Relaxed surfaces of CeSiO (Cmcm)

Miller indices refer to the conventional cell with roughly a = 4.0 Å, b = 13.6 Å, c = 3.9 Å. A slab's termination, or an adsorbate's site, needn't be the most stable one. Unless it was free, the lattice is the bulk crystal's, which may come from another functional.

A (130) slab with N added as an adsorbate (12 Ce, 1 N, 12 O and 12 Si atoms), relaxed in RPBE with the first 20 atoms held:
37
Lattice="7.9266 0 0 -3.9633 9.121 0 0 0 23.1658" pbc="T T F"
O -2.972 7.705 6.574
O 0.991 7.705 6.574
Si 0.991 1.981 6.994
Si 4.954 1.981 6.994
Si -0.991 3.162 7.347
Si 2.972 3.162 7.347
Ce 0.991 5.611 7.378
Ce 4.954 5.611 7.378
Ce -0.991 8.726 7.403
Ce 2.972 8.726 7.403
O -0.991 6.515 8.104
O 2.972 6.515 8.104
O 0.991 5.139 9.598
O 4.954 5.139 9.598
Si -2.972 8.57 9.934
Si 0.991 8.57 9.934
Ce 0.991 2.848 10.2
Ce 4.954 2.848 10.2
Ce -0.991 6.118 10.466
Ce 2.972 6.118 10.466
O -0.982 3.812 11.038
O 2.964 3.812 11.038
Si 2.982 0.087 11.135
Si 6.927 0.087 11.135
O 0.991 2.611 12.59
O 4.954 2.769 12.74
Si 0.991 6.356 13.022
Si -1.01 7.656 13.125
Si 2.992 7.656 13.125
Si 4.954 6.315 13.151
Ce -0.87 3.791 13.381
Ce 2.851 3.791 13.381
Ce 4.954 0.828 13.705
Ce 0.991 0.729 13.75
N 0.991 4.969 14.085
O 2.939 1.745 14.441
O 6.969 1.745 14.441

A (130) slab with N added as an adsorbate (12 Ce, 1 N, 12 O and 12 Si atoms), relaxed in RPBE with the first 20 atoms held:
37
Lattice="7.9266 0 0 -3.9633 9.121 0 0 0 23.1658" pbc="T T F"
O -2.972 7.705 6.574
O 0.991 7.705 6.574
Si 0.991 1.981 6.994
Si 4.954 1.981 6.994
Si -0.991 3.162 7.347
Si 2.972 3.162 7.347
Ce 0.991 5.611 7.378
Ce 4.954 5.611 7.378
Ce -0.991 8.726 7.403
Ce 2.972 8.726 7.403
O -0.991 6.515 8.104
O 2.972 6.515 8.104
O 0.991 5.139 9.598
O 4.954 5.139 9.598
Si -2.972 8.57 9.934
Si 0.991 8.57 9.934
Ce 0.991 2.848 10.2
Ce 4.954 2.848 10.2
Ce -0.991 6.118 10.466
Ce 2.972 6.118 10.466
Si 6.938 0.096 11.123
O -0.983 3.804 11.051
O 2.992 3.806 11.058
Si 2.978 0.07 11.184
O 1.014 2.759 12.741
O 4.989 2.786 12.722
Si -0.873 7.504 13.046
Si 2.945 7.593 13.101
Ce -0.939 3.754 13.334
Si 1.066 6.231 13.254
Ce 2.991 3.744 13.353
Ce 5.026 0.766 13.715
Si 4.927 6.385 13.668
Ce 1.03 0.676 13.799
O 3.035 1.749 14.425
N -2.021 7.733 14.371
O 6.935 1.753 14.456

A (130) slab (12 Ce, 12 O and 12 Si atoms), relaxed in RPBE with the first 20 atoms held:
36
Lattice="7.9266 0 0 -3.9633 9.121 0 0 0 23.1658" pbc="T T F"
O -2.972 7.705 6.574
O 0.991 7.705 6.574
Si 0.991 1.981 6.994
Si 4.954 1.981 6.994
Si -0.991 3.162 7.347
Si 2.972 3.162 7.347
Ce 0.991 5.611 7.378
Ce 4.954 5.611 7.378
Ce -0.991 8.726 7.403
Ce 2.972 8.726 7.403
O -0.991 6.515 8.104
O 2.972 6.515 8.104
O 0.991 5.139 9.598
O 4.954 5.139 9.598
Si -2.972 8.57 9.934
Si 0.991 8.57 9.934
Ce 0.991 2.848 10.2
Ce 4.954 2.848 10.2
Ce -0.991 6.118 10.466
Ce 2.972 6.118 10.466
Si 2.972 0.391 10.74
Si 6.936 0.391 10.74
O -0.991 3.824 11.066
O 2.973 3.824 11.066
O 0.991 2.449 12.565
O 4.954 2.449 12.565
Ce 0.991 0.237 13.272
Ce 4.954 0.237 13.273
Ce -0.991 3.353 13.286
Ce 2.973 3.353 13.286
Si 0.991 5.811 13.296
Si 4.954 5.813 13.291
Si -0.991 6.979 13.69
Si 2.972 6.979 13.69
O 2.973 1.259 14.097
O 6.935 1.259 14.097
